Relaxed surfaces of CdMg3O4 (I4/mmm)

Miller indices refer to the conventional cell with roughly a = 4.4 Å, c = 8.6 Å. A slab's termination, or an adsorbate's site, needn't be the most stable one. Unless it was free, the lattice is the bulk crystal's, which may come from another functional.

A (001) slab (3 Cd, 9 Mg and 12 O atoms), relaxed in r2SCAN with the first 8 atoms held:
24
Lattice="4.3849 0 0 0 4.3849 0 0 0 25.4134" pbc="T T F"
Cd 0 0 11.544
O 2.192 0 11.544
O 0 2.192 11.544
Mg 2.192 2.192 11.544
O 2.192 2.192 13.572
Mg 2.192 0 13.721
Mg 0 2.192 13.721
O 0 0 13.87
Cd 2.192 2.192 7.039
O 2.192 0 7.219
O 0 2.192 7.219
Mg 0 0 7.284
O 0 0 9.248
Mg 2.192 0 9.374
Mg 0 2.192 9.374
O 2.192 2.192 9.485
Mg 0 0 15.904
O 2.192 0 15.884
O 0 2.192 15.884
Cd 2.192 2.192 15.905
O 0 0 17.968
Mg 2.192 0 18.008
Mg 0 2.192 18.008
O 2.192 2.192 18.23
